Relaxed structures from a DFT study of In on Ta's site at the top of the slip by 1/2[1-11] on (110) in Ta (Im-3m)

They can include metastable forms and reference structures, such as a clean host or a free molecule. Learned potentials proposed many of the starting structures, and made any amorphous part.

A guest at one site (InTa107), relaxed in r2SCAN with the slip held:
108
Lattice="7.6326 -5.3971 0 1.9081 10.7941 0 -1.4311 0 21.1746" pbc="T T T"
Ta 5.723 -4.044 1.086
Ta 1.91 -1.353 1.086
Ta 4.772 -1.352 1.097
Ta 7.629 -1.349 1.093
Ta 0.953 1.349 1.074
Ta 3.818 1.343 1.088
Ta 6.68 1.349 1.087
Ta 2.861 4.049 1.088
Ta 5.721 4.049 1.085
Ta 8.586 4.053 1.073
Ta 1.912 6.749 1.093
Ta 4.77 6.745 1.099
Ta 3.819 -2.701 3.425
Ta 6.681 -2.703 3.444
Ta 0 -0.001 3.4
Ta 2.862 -0.006 3.433
Ta 5.725 -0.004 3.441
Ta 1.923 2.72 3.392
Ta 4.769 2.699 3.424
Ta 7.615 2.68 3.392
Ta 0.953 5.399 3.433
Ta 3.814 5.401 3.442
Ta 6.681 5.401 3.43
Ta 2.863 8.101 3.441
Ta 0.997 1.392 5.644
Ta 8.544 4.008 5.643
Ta 5.724 -4.041 5.749
Ta 1.91 -1.356 5.746
Ta 3.826 1.346 5.748
Ta 5.716 4.051 5.746
Ta 4.77 -1.356 5.77
Ta 7.629 -1.35 5.769
Ta 6.682 1.357 5.752
Ta 2.855 4.039 5.75
Ta 1.911 6.747 5.766
Ta 4.772 6.751 5.77
In 0.004 -0.006 7.992
Ta 3.816 -2.7 8.131
Ta 6.677 -2.63 8.125
Ta 2.936 -0.019 8.088
Ta 5.735 0.036 8.126
Ta 1.908 2.67 8.092
Ta 4.771 2.7 8.092
Ta 7.632 2.734 8.09
Ta 0.951 5.401 8.122
Ta 3.802 5.364 8.125
Ta 6.607 5.416 8.087
Ta 2.864 8.022 8.118
Ta 5.256 -2.729 10.604
Ta 1.435 0.045 10.57
Ta 4.284 -0.012 10.601
Ta 7.149 -0.012 10.603
Ta 0.488 2.747 10.611
Ta 3.342 2.707 10.587
Ta 6.206 2.685 10.585
Ta 2.393 5.4 10.603
Ta 5.258 5.408 10.597
Ta 8.098 5.363 10.572
Ta 1.422 8.044 10.604
Ta 4.281 8.134 10.6
Ta 6.199 -1.356 12.946
Ta 3.339 -1.35 12.944
Ta -0.487 1.338 12.92
Ta 2.383 1.347 12.931
Ta 5.243 1.351 12.933
Ta 1.43 4.05 12.943
Ta 4.299 4.049 12.931
Ta 7.157 4.049 12.927
Ta 0.478 6.745 12.942
Ta 6.204 6.744 12.943
Ta 3.34 6.756 12.944
Ta 2.395 9.453 12.919
Ta 0.477 2.691 15.246
Ta 3.343 2.699 15.25
Ta 6.201 2.699 15.247
Ta 8.112 5.398 15.248
Ta 1.432 8.101 15.248
Ta 5.247 -2.704 15.255
Ta 1.429 0 15.252
Ta 4.295 -0.002 15.252
Ta 7.157 -0.004 15.256
Ta 2.383 5.399 15.255
Ta 5.245 5.399 15.251
Ta 4.289 8.101 15.255
Ta 6.203 -1.35 17.595
Ta 3.342 -1.349 17.593
Ta -0.472 1.349 17.589
Ta 2.391 1.352 17.59
Ta 5.25 1.35 17.593
Ta 1.429 4.048 17.594
Ta 4.289 4.047 17.592
Ta 7.151 4.046 17.587
Ta 0.474 6.745 17.595
Ta 3.337 6.748 17.595
Ta 6.201 6.745 17.591
Ta 2.384 9.444 17.589
Ta 5.249 -2.698 19.928
Ta 1.431 0.001 19.922
Ta 4.294 -0.003 19.935
Ta 7.157 0.001 19.927
Ta 0.478 2.698 19.923
Ta 3.34 2.697 19.924
Ta 6.202 2.7 19.92
Ta 2.384 5.398 19.934
Ta 5.246 5.397 19.924
Ta 8.108 5.397 19.919
Ta 1.432 8.097 19.926
Ta 4.293 8.096 19.934

A guest at one site (InTa107), relaxed in r2SCAN with the slip held:
108
Lattice="7.6326 -5.3971 0 1.9081 10.7941 0 -1.4311 0 21.1746" pbc="T T T"
Ta 5.729 -4.045 1.097
Ta 4.767 -1.35 1.063
Ta 7.631 -1.351 1.095
Ta 1.908 -1.347 1.099
Ta 0.955 1.35 1.084
Ta 3.811 1.346 1.094
Ta 6.68 1.351 1.089
Ta 5.725 4.05 1.09
Ta 8.577 4.032 1.061
Ta 2.874 4.063 1.062
Ta 1.909 6.745 1.088
Ta 4.77 6.745 1.092
Ta -0.026 -0.046 3.345
Ta 1.938 2.742 3.344
Ta 3.818 -2.701 3.438
Ta 6.681 -2.697 3.418
Ta 2.864 -0.002 3.419
Ta 5.721 0.002 3.435
Ta 4.773 2.698 3.427
Ta 7.638 2.71 3.432
Ta 0.946 5.401 3.428
Ta 3.808 5.387 3.431
Ta 6.676 5.401 3.43
Ta 2.867 8.09 3.429
Ta 5.651 -4.046 5.749
Ta 4.77 -1.35 5.748
Ta 3.89 1.347 5.746
In 0.953 1.352 5.748
Ta 1.938 -1.411 5.75
Ta 7.599 -1.287 5.751
Ta 6.688 1.36 5.754
Ta 2.86 4.041 5.76
Ta 5.726 4.048 5.753
Ta 8.589 4.053 5.761
Ta 1.909 6.746 5.751
Ta 4.762 6.734 5.755
Ta 3.823 -2.683 8.087
Ta 6.68 -2.702 8.111
Ta 2.858 0.002 8.108
Ta 5.725 -0.015 8.085
Ta 4.768 2.685 8.107
Ta 7.641 2.715 8.097
Ta 0.946 5.411 8.101
Ta 3.81 5.381 8.099
Ta 6.674 5.407 8.108
Ta 2.874 8.086 8.099
Ta -0.03 -0.066 8.158
Ta 1.935 2.764 8.16
Ta 5.247 -2.698 10.584
Ta 1.426 -0.005 10.587
Ta 4.295 0.003 10.577
Ta 7.153 -0.001 10.582
Ta 0.478 2.701 10.591
Ta 3.352 2.697 10.616
Ta 6.211 2.702 10.578
Ta 2.38 5.385 10.585
Ta 5.239 5.395 10.583
Ta 8.091 5.4 10.615
Ta 1.439 8.103 10.582
Ta 4.299 8.098 10.582
Ta 3.341 -1.35 12.93
Ta 6.202 -1.345 12.93
Ta 2.381 1.341 12.943
Ta -0.474 1.356 12.942
Ta 5.243 1.353 12.925
Ta 1.431 4.045 12.935
Ta 7.156 4.042 12.939
Ta 4.29 4.053 12.943
Ta 0.479 6.746 12.928
Ta 3.338 6.746 12.93
Ta 6.206 6.746 12.928
Ta 2.385 9.446 12.936
Ta 5.246 -2.696 15.246
Ta 4.293 0.001 15.246
Ta 7.157 0.004 15.246
Ta 4.293 8.095 15.246
Ta 1.43 -0.004 15.251
Ta 0.477 2.7 15.254
Ta 3.342 2.7 15.253
Ta 6.203 2.697 15.253
Ta 2.385 5.396 15.254
Ta 5.245 5.397 15.251
Ta 8.109 5.397 15.25
Ta 1.431 8.092 15.251
Ta 3.338 -1.349 17.59
Ta 6.205 -1.349 17.587
Ta -0.481 1.348 17.59
Ta 2.384 1.35 17.588
Ta 5.25 1.348 17.595
Ta 1.435 4.047 17.59
Ta 4.294 4.049 17.589
Ta 7.155 4.048 17.587
Ta 0.479 6.745 17.585
Ta 3.339 6.749 17.594
Ta 6.2 6.747 17.587
Ta 2.381 9.444 17.592
Ta 5.244 -2.696 19.926
Ta 1.434 -0.003 19.927
Ta 4.293 0 19.927
Ta 7.151 -0.004 19.926
Ta 0.477 2.692 19.917
Ta 3.342 2.694 19.927
Ta 6.203 2.7 19.923
Ta 2.385 5.395 19.925
Ta 5.247 5.404 19.927
Ta 8.11 5.401 19.916
Ta 1.434 8.098 19.929
Ta 4.292 8.098 19.928

A guest at one site (InTa107), relaxed in r2SCAN with the slip held:
108
Lattice="7.6326 -5.3971 0 1.9081 10.7941 0 -1.4311 0 21.1746" pbc="T T T"
Ta 0.986 1.395 1.01
Ta 8.557 4.002 1.008
Ta 5.726 -4.045 1.082
Ta 1.908 -1.353 1.082
Ta 4.766 -1.351 1.092
Ta 7.624 -1.345 1.086
Ta 3.817 1.345 1.086
Ta 6.684 1.357 1.085
Ta 2.855 4.04 1.086
Ta 5.724 4.054 1.088
Ta 1.915 6.742 1.086
Ta 4.773 6.747 1.093
Ta 3.816 -2.698 3.426
Ta 6.656 -2.62 3.431
In 0 -0.003 3.412
Ta 2.938 0.003 3.428
Ta 5.732 0.018 3.433
Ta 1.913 2.706 3.43
Ta 4.771 2.698 3.434
Ta 7.627 2.692 3.432
Ta 0.954 5.397 3.434
Ta 3.807 5.38 3.431
Ta 6.602 5.395 3.431
Ta 2.885 8.017 3.43
Ta 4.774 -1.351 5.742
Ta 4.769 6.749 5.742
Ta 5.72 -4.045 5.754
Ta 1.911 -1.351 5.757
Ta 7.632 -1.352 5.758
Ta 3.82 1.342 5.758
Ta 0.982 1.382 5.818
Ta 6.686 1.356 5.759
Ta 2.856 4.041 5.757
Ta 8.554 4.015 5.821
Ta 5.721 4.053 5.759
Ta 1.911 6.75 5.759
Ta 3.818 -2.701 8.115
Ta 6.682 -2.705 8.096
Ta 0.001 0.002 8.106
Ta 2.862 -0.017 8.092
Ta 5.727 0 8.1
Ta 1.92 2.695 8.125
Ta 4.769 2.696 8.106
Ta 7.618 2.705 8.127
Ta 0.954 5.399 8.101
Ta 3.814 5.396 8.099
Ta 6.681 5.412 8.089
Ta 2.859 8.104 8.099
Ta 5.249 -2.7 10.582
Ta 1.428 0.002 10.587
Ta 4.29 0.003 10.579
Ta 7.155 -0.002 10.586
Ta 0.472 2.698 10.588
Ta 3.34 2.706 10.593
Ta 6.2 2.692 10.593
Ta 2.385 5.4 10.586
Ta 5.251 5.396 10.577
Ta 8.113 5.393 10.583
Ta 1.437 8.095 10.591
Ta 4.292 8.097 10.584
Ta 3.342 -1.347 12.931
Ta 6.201 -1.348 12.933
Ta -0.477 1.348 12.931
Ta 5.249 1.35 12.935
Ta 2.387 1.351 12.934
Ta 1.43 4.046 12.936
Ta 4.291 4.049 12.931
Ta 7.155 4.048 12.932
Ta 0.477 6.744 12.935
Ta 3.34 6.745 12.932
Ta 6.199 6.745 12.928
Ta 2.387 9.445 12.931
Ta 5.249 -2.698 15.247
Ta 1.43 0.001 15.245
Ta 4.296 -0.001 15.25
Ta 7.158 0.001 15.246
Ta 0.478 2.697 15.246
Ta 3.339 2.698 15.245
Ta 6.202 2.699 15.246
Ta 5.245 5.397 15.243
Ta 8.106 5.398 15.246
Ta 1.43 8.096 15.247
Ta 4.293 8.096 15.248
Ta 2.385 5.397 15.252
Ta 3.342 -1.351 17.59
Ta 6.199 -1.353 17.591
Ta -0.479 1.344 17.581
Ta 2.386 1.343 17.59
Ta 5.248 1.35 17.587
Ta 1.431 4.046 17.588
Ta 4.291 4.053 17.589
Ta 7.155 4.052 17.581
Ta 0.481 6.75 17.591
Ta 3.339 6.75 17.591
Ta 6.199 6.748 17.587
Ta 2.387 9.443 17.588
Ta 5.246 -2.703 19.935
Ta 1.426 -0.006 19.933
Ta 4.293 0.003 19.928
Ta 7.154 0.001 19.926
Ta 0.488 2.713 19.9
Ta 3.338 2.698 19.925
Ta 6.191 2.686 19.899
Ta 2.385 5.395 19.93
Ta 5.254 5.401 19.934
Ta 8.11 5.397 19.923
Ta 1.434 8.101 19.935
Ta 4.294 8.093 19.905

A guest at one site (InTa107), relaxed in r2SCAN with the slip held:
108
Lattice="7.6326 -5.3971 0 1.9081 10.7941 0 -1.4311 0 21.1746" pbc="T T T"
Ta 4.769 -1.349 1.093
Ta 7.603 -1.269 1.09
In 0.953 1.35 1.092
Ta 3.898 1.35 1.086
Ta 6.691 1.37 1.091
Ta 5.725 4.048 1.089
Ta 8.588 4.045 1.088
Ta 2.863 4.051 1.089
Ta 1.907 6.745 1.089
Ta 4.758 6.725 1.091
Ta 7.551 6.748 1.09
Ta 3.845 9.364 1.087
Ta 3.819 -2.697 3.431
Ta 6.676 -2.697 3.441
Ta 2.862 -0.002 3.437
Ta 5.722 0 3.429
Ta 4.772 2.695 3.433
Ta 7.64 2.707 3.434
Ta 0.947 5.4 3.435
Ta 3.811 5.389 3.433
Ta 6.678 5.401 3.436
Ta 2.869 8.092 3.434
Ta -0.03 -0.043 3.506
Ta 1.937 2.739 3.507
Ta 5.729 -4.045 5.747
Ta 7.629 -1.356 5.747
Ta 1.911 -1.344 5.747
Ta 3.813 1.35 5.745
Ta 6.678 1.351 5.749
Ta 4.769 -1.348 5.772
Ta 0.953 1.35 5.756
Ta 5.726 4.048 5.754
Ta 8.58 4.032 5.78
Ta 2.87 4.062 5.779
Ta 1.908 6.745 5.752
Ta 4.772 6.744 5.75
Ta 3.815 -2.697 8.1
Ta 6.679 -2.7 8.102
Ta 0.007 0 8.106
Ta 2.865 0.003 8.1
Ta 5.72 -0.003 8.1
Ta 1.907 2.7 8.108
Ta 4.769 2.699 8.099
Ta 7.632 2.701 8.103
Ta 0.946 5.395 8.098
Ta 3.815 5.395 8.104
Ta 6.683 5.398 8.098
Ta 2.866 8.095 8.097
Ta 5.246 -2.699 10.581
Ta 1.433 0.001 10.584
Ta 4.292 -0.002 10.584
Ta 7.156 -0.001 10.58
Ta 0.477 2.699 10.585
Ta 3.345 2.699 10.585
Ta 6.202 2.701 10.585
Ta 2.384 5.395 10.586
Ta 5.246 5.398 10.581
Ta 8.109 5.398 10.585
Ta 1.43 8.094 10.587
Ta 4.291 8.097 10.579
Ta 3.339 -1.351 12.929
Ta 6.206 -1.35 12.929
Ta 2.386 1.348 12.929
Ta 5.25 1.347 12.933
Ta -0.478 1.35 12.93
Ta 1.436 4.047 12.928
Ta 4.294 4.048 12.926
Ta 7.154 4.047 12.926
Ta 0.477 6.744 12.925
Ta 3.336 6.75 12.931
Ta 6.2 6.748 12.927
Ta 2.381 9.446 12.929
Ta 5.244 -2.697 15.246
Ta 1.432 -0.003 15.246
Ta 4.294 -0.001 15.246
Ta 7.153 -0.002 15.248
Ta 0.476 2.695 15.239
Ta 3.342 2.696 15.247
Ta 6.204 2.698 15.245
Ta 2.385 5.397 15.246
Ta 5.246 5.401 15.246
Ta 8.109 5.401 15.238
Ta 1.434 8.098 15.248
Ta 4.292 8.097 15.247
Ta 3.339 -1.35 17.566
Ta 6.198 -1.352 17.598
Ta -0.476 1.349 17.586
Ta 2.381 1.345 17.596
Ta 5.245 1.352 17.591
Ta 4.293 4.049 17.589
Ta 7.148 4.036 17.563
Ta 1.44 4.059 17.563
Ta 0.476 6.746 17.588
Ta 3.34 6.745 17.592
Ta 6.206 6.749 17.596
Ta 2.389 9.449 17.596
Ta 0.505 2.739 19.848
Ta 8.083 5.357 19.847
Ta 5.244 -2.694 19.92
Ta 1.439 -0.005 19.919
Ta 4.291 -0.001 19.932
Ta 7.147 0.003 19.923
Ta 3.339 2.694 19.923
Ta 6.207 2.71 19.923
Ta 2.377 5.387 19.922
Ta 5.246 5.402 19.924
Ta 1.437 8.094 19.923
Ta 4.296 8.094 19.934

A guest at one site (InTa107), relaxed in r2SCAN with the slip held:
108
Lattice="7.6326 -5.3971 0 1.9081 10.7941 0 -1.4311 0 21.1746" pbc="T T T"
Ta 5.729 -4.046 1.089
Ta 4.772 -1.354 1.098
Ta 7.631 -1.351 1.086
Ta 6.679 1.341 1.095
Ta 0.95 1.357 1.097
Ta 5.717 4.034 1.095
Ta 2.857 4.051 1.094
Ta 8.584 4.052 1.096
Ta 4.778 6.745 1.095
Ta 1.917 6.759 1.094
Ta 3.846 1.39 1.17
Ta 3.784 9.405 1.168
Ta 3.82 -2.695 3.427
Ta 0.003 0.006 3.426
Ta 2.862 0 3.436
Ta 5.72 -0.006 3.426
Ta 1.905 2.695 3.427
Ta 7.632 2.697 3.438
Ta 0.954 5.401 3.43
Ta 3.817 5.398 3.435
Ta 6.678 5.394 3.433
Ta 6.681 -2.699 3.458
Ta 4.777 2.712 3.458
Ta 2.854 8.083 3.457
Ta 5.722 -4.05 5.752
Ta 4.774 -1.352 5.752
Ta 7.635 -1.35 5.751
Ta 1.909 -1.343 5.758
Ta 3.815 1.345 5.761
Ta 6.68 1.342 5.753
Ta 0.95 1.352 5.752
Ta 2.86 4.045 5.751
Ta 5.724 4.045 5.756
Ta 8.584 4.052 5.753
Ta 1.909 6.75 5.754
Ta 4.775 6.752 5.751
Ta 3.815 -2.698 8.1
Ta 6.679 -2.7 8.098
Ta -0.001 0.003 8.1
Ta 2.865 0.003 8.101
Ta 5.728 -0.001 8.1
Ta 1.909 2.7 8.101
Ta 4.767 2.693 8.103
Ta 7.632 2.696 8.102
Ta 0.958 5.396 8.095
Ta 3.815 5.398 8.102
Ta 6.674 5.393 8.097
Ta 2.861 8.102 8.1
Ta 5.246 -2.697 10.582
Ta 1.428 -0.003 10.579
Ta 4.294 -0.003 10.58
Ta 7.16 0.004 10.583
Ta 0.478 2.698 10.58
Ta 3.34 2.692 10.58
Ta 6.202 2.701 10.579
Ta 2.387 5.396 10.578
Ta 5.244 5.398 10.585
Ta 8.106 5.398 10.58
Ta 1.434 8.101 10.577
Ta 4.293 8.094 10.579
Ta 3.343 -1.352 12.929
Ta 6.204 -1.347 12.928
Ta 2.384 1.343 12.922
Ta 5.25 1.345 12.927
Ta -0.48 1.352 12.928
Ta 1.426 4.042 12.929
Ta 4.292 4.044 12.926
Ta 7.154 4.055 12.927
Ta 0.478 6.749 12.925
Ta 3.342 6.749 12.929
Ta 6.199 6.748 12.93
Ta 2.387 9.449 12.919
Ta 5.245 -2.699 15.222
Ta 1.432 0 15.244
Ta 7.156 0.003 15.248
Ta 3.348 2.711 15.223
Ta 6.202 2.7 15.243
Ta 2.385 5.396 15.245
Ta 5.247 5.393 15.25
Ta 1.424 8.082 15.222
Ta 4.29 -0.006 15.255
Ta 0.473 2.695 15.253
Ta 8.114 5.403 15.254
Ta 4.296 8.099 15.254
Ta 2.417 1.389 17.512
Ta 2.356 9.405 17.51
Ta 3.343 -1.357 17.584
Ta 6.197 -1.351 17.591
Ta 5.25 1.345 17.584
Ta -0.478 1.354 17.582
Ta 1.424 4.049 17.586
Ta 4.285 4.035 17.586
Ta 7.155 4.056 17.586
Ta 3.344 6.743 17.587
Ta 6.203 6.748 17.594
Ta 0.484 6.76 17.586
Ta 5.247 -2.699 19.927
In 1.431 0 19.927
Ta 4.377 -0.001 19.926
Ta 7.169 0.021 19.925
Ta 3.337 2.697 19.927
Ta 6.201 2.699 19.927
Ta 0.446 2.783 19.927
Ta 2.385 5.397 19.927
Ta 5.234 5.376 19.93
Ta 8.026 5.398 19.929
Ta 4.324 8.012 19.928
Ta 1.433 8.097 19.928
